Relaxed surfaces of Ti2WO6 (P-31m)

Miller indices refer to the conventional cell with roughly a = 5.0 Å, c = 4.5 Å. A slab's termination, or an adsorbate's site, needn't be the most stable one. Unless it was free, the lattice is the bulk crystal's, which may come from another functional.

A (10-11) slab with H2O added as an adsorbate (2 H, 37 O, 12 Ti and 6 W atoms, net moment 12 μB), relaxed in r2SCAN+U with the first 18 atoms held:
57
Lattice="2.5015 6.1664 0 -7.495 6.1664 0 0 0 23.4128" pbc="T T F"
O -3.557 4.225 6.17
O 1.441 4.227 6.171
O -4.081 6.86 6.482
O 0.913 6.862 6.486
O -0.868 3.343 7.048
Ti -4.881 5.263 6.96
Ti 0.117 5.267 6.962
O -3.366 9.51 7.048
O -6.688 5.853 7.331
O -1.692 5.851 7.336
W -0.112 1.508 7.394
W -2.613 7.673 7.394
Ti -2.522 4.002 7.625
Ti -5.02 10.17 7.624
O -5.85 8.486 8.163
O -0.854 8.487 8.166
O -4.134 4.934 8.576
O 0.865 4.932 8.577
O -0.874 1.365 9.229
O -3.359 7.525 9.237
O -1.705 3.885 9.609
O -4.192 10.052 9.593
Ti -5.036 8.404 9.948
Ti -2.554 2.233 9.957
O -5.878 6.536 10.212
O -0.889 6.534 10.243
W -5.039 4.709 10.453
W -0.056 4.706 10.479
O 0.794 2.88 10.675
O -1.701 9.046 10.691
Ti -0.032 1.04 10.94
Ti -2.555 7.168 10.958
O -3.392 5.525 11.319
O 1.619 5.535 11.285
O -1.712 1.891 11.673
O -4.223 8.06 11.663
O -3.438 10.651 12.33
O -0.939 4.496 12.395
O -6.723 7.076 12.726
O -1.759 7.102 12.761
Ti -5.111 11.57 13.202
Ti -2.516 5.372 13.307
O -5.898 9.721 13.443
W -4.958 7.886 13.507
W -0.022 7.915 13.486
O -3.421 3.563 13.62
O 0.782 6.112 13.803
O -4.228 6.053 13.882
Ti -2.73 10.356 13.958
Ti -0.165 4.098 14.08
O -1.019 2.541 14.418
O -3.53 8.737 14.443
O -4.128 11.327 14.748
O -1.53 5.201 14.788
H -5.607 10.734 15.751
O 0.973 4.276 15.973
H 0.601 4.952 16.549

A (10-11) slab with H2O added as an adsorbate (2 H, 37 O, 12 Ti and 6 W atoms, net moment 10 μB), relaxed in r2SCAN+U with the first 18 atoms held:
57
Lattice="2.5015 6.1664 0 -7.495 6.1664 0 0 0 23.4128" pbc="T T F"
O -3.557 4.225 6.17
O 1.441 4.227 6.171
O -4.081 6.86 6.482
O 0.913 6.862 6.486
O -0.868 3.343 7.048
Ti -4.881 5.263 6.96
Ti 0.117 5.267 6.962
O -3.366 9.51 7.048
O -6.688 5.853 7.331
O -1.692 5.851 7.336
W -0.112 1.508 7.394
W -2.613 7.673 7.394
Ti -2.522 4.002 7.625
Ti -5.02 10.17 7.624
O -5.85 8.486 8.163
O -0.854 8.487 8.166
O -4.134 4.934 8.576
O 0.865 4.932 8.577
O -0.881 1.363 9.23
O -3.357 7.535 9.242
O -1.708 3.88 9.593
O -4.192 10.063 9.592
Ti -2.56 2.208 9.952
Ti -5.023 8.411 9.972
O -5.886 6.547 10.206
O -0.902 6.54 10.23
W -5.036 4.718 10.45
W -0.081 4.715 10.438
O 0.786 2.885 10.688
O -1.701 9.057 10.691
Ti -0.015 1.063 10.947
Ti -2.579 7.213 10.988
O -3.404 5.549 11.344
O 1.603 5.529 11.301
O -1.721 1.882 11.676
O -4.243 8.061 11.681
O -0.975 4.489 12.326
O -3.443 10.646 12.308
O -6.746 7.037 12.722
O -1.736 7.105 12.753
Ti -5.16 11.513 13.137
Ti -2.6 5.442 13.317
W 0.019 7.909 13.509
O -5.911 9.782 13.512
O -3.389 3.556 13.551
W -5.053 7.88 13.626
O 0.774 6.074 13.835
Ti -0.232 4.162 13.934
Ti -2.678 10.29 13.905
O -4.239 5.971 13.962
O -3.492 8.731 14.337
O -0.999 2.549 14.443
O -1.524 5.2 14.75
O -4.098 11.307 14.801
H -6.325 6.054 15.155
O -5.964 7.518 15.326
H 0.694 1.823 15.452

A (10-11) slab with H2O added as an adsorbate (2 H, 37 O, 12 Ti and 6 W atoms, net moment 12 μB), relaxed in r2SCAN+U with the first 18 atoms held:
57
Lattice="2.5015 6.1664 0 -7.495 6.1664 0 0 0 23.4128" pbc="T T F"
O -3.557 4.225 6.17
O 1.441 4.227 6.171
O -4.081 6.86 6.482
O 0.913 6.862 6.486
O -0.868 3.343 7.048
Ti -4.881 5.263 6.96
Ti 0.117 5.267 6.962
O -3.366 9.51 7.048
O -6.688 5.853 7.331
O -1.692 5.851 7.336
W -0.112 1.508 7.394
W -2.613 7.673 7.394
Ti -2.522 4.002 7.625
Ti -5.02 10.17 7.624
O -5.85 8.486 8.163
O -0.854 8.487 8.166
O -4.134 4.934 8.576
O 0.865 4.932 8.577
O -0.875 1.361 9.233
O -3.361 7.537 9.238
O -1.71 3.88 9.595
O -4.198 10.064 9.593
Ti -2.57 2.22 9.955
Ti -5.048 8.419 9.982
O -5.887 6.548 10.236
O -0.893 6.545 10.226
W -0.076 4.716 10.44
W -5.049 4.718 10.452
O 0.784 2.885 10.689
O -1.697 9.061 10.69
Ti -0.058 1.022 10.939
Ti -2.584 7.215 10.968
O -3.404 5.541 11.33
O 1.595 5.524 11.298
O -1.722 1.89 11.682
O -4.201 8.077 11.669
O -0.996 4.495 12.325
O -3.476 10.647 12.314
O -6.779 7.064 12.749
O -1.734 7.101 12.751
Ti -5.098 11.517 13.222
Ti -2.618 5.438 13.288
W 0.006 7.91 13.509
O -5.951 9.73 13.527
O -3.4 3.564 13.584
W -5.085 7.885 13.563
O 0.771 6.07 13.849
Ti -0.249 4.196 13.931
O -4.266 6.059 13.877
Ti -2.725 10.269 13.934
O -3.496 8.697 14.343
O -0.994 2.556 14.456
O -1.561 5.216 14.739
O -4.084 11.299 14.736
H 0.419 1.793 15.262
H -6.3 6.621 15.433
O -6.167 7.608 15.423

A (10-11) slab with H2O added as an adsorbate (2 H, 37 O, 12 Ti and 6 W atoms, net moment 12 μB), relaxed in r2SCAN+U with the first 18 atoms held:
57
Lattice="2.5015 6.1664 0 -7.495 6.1664 0 0 0 23.4128" pbc="T T F"
O -3.557 4.225 6.17
O 1.441 4.227 6.171
O -4.081 6.86 6.482
O 0.913 6.862 6.486
O -0.868 3.343 7.048
Ti -4.881 5.263 6.96
Ti 0.117 5.267 6.962
O -3.366 9.51 7.048
O -6.688 5.853 7.331
O -1.692 5.851 7.336
W -0.112 1.508 7.394
W -2.613 7.673 7.394
Ti -2.522 4.002 7.625
Ti -5.02 10.17 7.624
O -5.85 8.486 8.163
O -0.854 8.487 8.166
O -4.134 4.934 8.576
O 0.865 4.932 8.577
O -0.885 1.364 9.229
O -3.358 7.534 9.243
O -1.71 3.882 9.594
O -4.191 10.061 9.594
Ti -2.561 2.209 9.952
Ti -5.02 8.409 9.971
O -5.886 6.546 10.205
O -0.902 6.541 10.23
W -0.082 4.714 10.438
W -5.035 4.719 10.45
O 0.786 2.885 10.683
O -1.703 9.057 10.691
Ti -0.016 1.064 10.942
Ti -2.576 7.212 10.991
O -3.402 5.547 11.345
O 1.603 5.528 11.298
O -1.723 1.885 11.674
O -4.244 8.054 11.686
O -0.972 4.492 12.327
O -3.444 10.645 12.308
O -6.758 7.04 12.718
O -1.734 7.107 12.754
Ti -5.155 11.511 13.127
Ti -2.602 5.445 13.316
W 0.028 7.912 13.51
O -5.915 9.789 13.508
O -3.381 3.559 13.553
W -5.062 7.883 13.63
O 0.782 6.075 13.835
Ti -0.232 4.176 13.935
Ti -2.674 10.282 13.906
O -4.234 5.976 13.964
O -3.482 8.732 14.34
O -0.996 2.554 14.449
O -1.524 5.209 14.751
O -4.095 11.31 14.8
H -6.337 6.048 15.166
O -5.999 7.561 15.319
H 0.63 1.829 15.37

A (10-11) slab with NH3 added as an adsorbate (3 H, 1 N, 36 O, 12 Ti and 6 W atoms, net moment 12 μB), relaxed in r2SCAN+U with the first 18 atoms held:
58
Lattice="2.5015 6.1664 0 -7.495 6.1664 0 0 0 23.4128" pbc="T T F"
O -3.557 4.225 6.17
O 1.441 4.227 6.171
O -4.081 6.86 6.482
O 0.913 6.862 6.486
O -0.868 3.343 7.048
Ti -4.881 5.263 6.96
Ti 0.117 5.267 6.962
O -3.366 9.51 7.048
O -6.688 5.853 7.331
O -1.692 5.851 7.336
W -0.112 1.508 7.394
W -2.613 7.673 7.394
Ti -2.522 4.002 7.625
Ti -5.02 10.17 7.624
O -5.85 8.486 8.163
O -0.854 8.487 8.166
O -4.134 4.934 8.576
O 0.865 4.932 8.577
O -0.87 1.364 9.234
O -3.363 7.527 9.234
O -1.702 3.885 9.607
O -4.196 10.053 9.593
Ti -5.043 8.403 9.949
Ti -2.549 2.233 9.957
O -5.883 6.536 10.215
O -0.887 6.534 10.237
W -5.043 4.708 10.448
W -0.055 4.706 10.483
O 0.793 2.88 10.681
O -1.703 9.047 10.686
Ti -2.551 7.171 10.949
Ti -0.035 1.033 10.952
O -3.392 5.526 11.303
O 1.612 5.536 11.306
O -1.72 1.894 11.679
O -4.222 8.056 11.661
O -3.448 10.646 12.323
O -0.934 4.499 12.392
O -6.727 7.083 12.732
O -1.749 7.1 12.751
Ti -5.105 11.565 13.232
Ti -2.51 5.368 13.283
W -4.953 7.883 13.502
W -0.014 7.902 13.497
O -5.901 9.719 13.474
O -3.414 3.555 13.6
O -4.219 6.053 13.857
O 0.786 6.099 13.855
Ti -2.719 10.347 13.94
Ti -0.171 4.098 14.097
O -1.027 2.537 14.454
O -3.536 8.737 14.456
O -4.081 11.347 14.738
O -1.557 5.206 14.782
H 1.798 4.555 15.98
N 0.825 4.273 16.11
H 0.344 4.991 16.638
H 0.804 3.418 16.654

A (10-11) slab with NH3 added as an adsorbate (3 H, 1 N, 36 O, 12 Ti and 6 W atoms, net moment 12 μB), relaxed in r2SCAN+U with the first 18 atoms held:
58
Lattice="2.5015 6.1664 0 -7.495 6.1664 0 0 0 23.4128" pbc="T T F"
O -3.557 4.225 6.17
O 1.441 4.227 6.171
O -4.081 6.86 6.482
O 0.913 6.862 6.486
O -0.868 3.343 7.048
Ti -4.881 5.263 6.96
Ti 0.117 5.267 6.962
O -3.366 9.51 7.048
O -6.688 5.853 7.331
O -1.692 5.851 7.336
W -0.112 1.508 7.394
W -2.613 7.673 7.394
Ti -2.522 4.002 7.625
Ti -5.02 10.17 7.624
O -5.85 8.486 8.163
O -0.854 8.487 8.166
O -4.134 4.934 8.576
O 0.865 4.932 8.577
O -0.875 1.364 9.234
O -3.36 7.536 9.241
O -1.709 3.88 9.593
O -4.193 10.065 9.592
Ti -2.567 2.209 9.954
Ti -5.023 8.415 9.975
O -0.899 6.543 10.226
O -5.886 6.552 10.22
W -5.039 4.722 10.447
W -0.084 4.717 10.437
O 0.788 2.888 10.69
O -1.702 9.059 10.688
Ti -0.021 1.069 10.947
Ti -2.585 7.215 10.992
O -3.403 5.545 11.341
O 1.602 5.533 11.297
O -1.725 1.885 11.674
O -4.229 8.063 11.682
O -0.974 4.482 12.326
O -3.455 10.655 12.296
O -6.766 7.041 12.75
O -1.736 7.097 12.749
Ti -5.164 11.512 13.132
Ti -2.597 5.433 13.306
O -3.388 3.557 13.537
W 0.024 7.906 13.509
O -5.918 9.777 13.506
W -5.072 7.872 13.647
O 0.767 6.063 13.838
Ti -0.235 4.152 13.934
Ti -2.68 10.286 13.889
O -4.228 5.98 13.96
O -3.472 8.738 14.325
O -1.025 2.551 14.458
O -1.529 5.196 14.751
O -4.102 11.317 14.789
H -6.35 6.096 15.133
N -5.895 7.559 15.463
H -6.724 8.055 15.766
H -5.283 7.368 16.245

A (10-11) slab with NH3 added as an adsorbate (3 H, 1 N, 36 O, 12 Ti and 6 W atoms, net moment 12 μB), relaxed in r2SCAN+U with the first 18 atoms held:
58
Lattice="2.5015 6.1664 0 -7.495 6.1664 0 0 0 23.4128" pbc="T T F"
O -3.557 4.225 6.17
O 1.441 4.227 6.171
O -4.081 6.86 6.482
O 0.913 6.862 6.486
O -0.868 3.343 7.048
Ti -4.881 5.263 6.96
Ti 0.117 5.267 6.962
O -3.366 9.51 7.048
O -6.688 5.853 7.331
O -1.692 5.851 7.336
W -0.112 1.508 7.394
W -2.613 7.673 7.394
Ti -2.522 4.002 7.625
Ti -5.02 10.17 7.624
O -5.85 8.486 8.163
O -0.854 8.487 8.166
O -4.134 4.934 8.576
O 0.865 4.932 8.577
O -0.871 1.358 9.237
O -3.364 7.537 9.234
O -1.708 3.881 9.593
O -4.199 10.067 9.592
Ti -2.569 2.222 9.954
Ti -5.051 8.421 9.984
O -5.891 6.548 10.243
O -0.893 6.546 10.223
W -0.073 4.72 10.441
W -5.052 4.719 10.45
O 0.782 2.887 10.693
O -1.699 9.062 10.687
Ti -0.059 1.021 10.946
Ti -2.586 7.218 10.963
O -3.407 5.543 11.328
O 1.593 5.529 11.31
O -1.728 1.888 11.68
O -4.202 8.076 11.661
O -0.997 4.495 12.318
O -3.484 10.649 12.312
O -1.738 7.1 12.748
O -6.781 7.073 12.773
Ti -2.618 5.443 13.28
Ti -5.093 11.534 13.251
W 0.013 7.912 13.513
O -5.952 9.73 13.545
O -3.404 3.564 13.568
W -5.074 7.889 13.584
Ti -0.254 4.19 13.92
O -4.267 6.048 13.883
O 0.762 6.064 13.865
Ti -2.723 10.267 13.915
O -3.485 8.689 14.375
O -1.03 2.568 14.474
O -1.566 5.21 14.739
O -4.08 11.272 14.741
H 0.535 1.853 15.526
N -5.997 7.679 15.563
H -6.052 6.677 15.754
H -5.485 8.156 16.294

A (10-11) slab (36 O, 12 Ti and 6 W atoms, net moment 12 μB), relaxed in r2SCAN+U with the first 18 atoms held:
54
Lattice="2.5015 6.1664 0 -7.495 6.1664 0 0 0 23.4128" pbc="T T F"
O -3.557 4.225 6.17
O 1.441 4.227 6.171
O -4.081 6.86 6.482
O 0.913 6.862 6.486
O -0.868 3.343 7.048
Ti -4.881 5.263 6.96
Ti 0.117 5.267 6.962
O -3.366 9.51 7.048
O -6.688 5.853 7.331
O -1.692 5.851 7.336
W -0.112 1.508 7.394
W -2.613 7.673 7.394
Ti -2.522 4.002 7.625
Ti -5.02 10.17 7.624
O -5.85 8.486 8.163
O -0.854 8.487 8.166
O -4.134 4.934 8.576
O 0.865 4.932 8.577
O -0.871 1.363 9.235
O -3.368 7.53 9.236
O -1.703 3.886 9.597
O -4.199 10.053 9.597
Ti -2.551 2.236 9.957
Ti -5.047 8.402 9.958
O -5.89 6.536 10.226
O -0.892 6.536 10.225
W -5.049 4.709 10.455
W -0.05 4.709 10.456
O 0.791 2.883 10.684
O -1.706 9.049 10.686
Ti -0.051 1.017 10.952
Ti -2.547 7.182 10.954
O -3.396 5.533 11.314
O 1.602 5.532 11.313
O -1.731 1.889 11.674
O -4.228 8.057 11.675
O -0.966 4.486 12.334
O -3.463 10.652 12.334
O -6.744 7.099 12.746
O -1.743 7.098 12.745
Ti -2.577 5.416 13.285
Ti -5.073 11.582 13.285
W -4.987 7.911 13.515
W 0.015 7.912 13.516
O -3.408 3.568 13.576
O -5.905 9.734 13.577
O -4.231 6.076 13.861
O 0.767 6.075 13.862
Ti -2.714 10.32 13.949
Ti -0.218 4.155 13.95
O -1.014 2.559 14.428
O -3.512 8.725 14.423
O -1.543 5.193 14.74
O -4.039 11.36 14.739
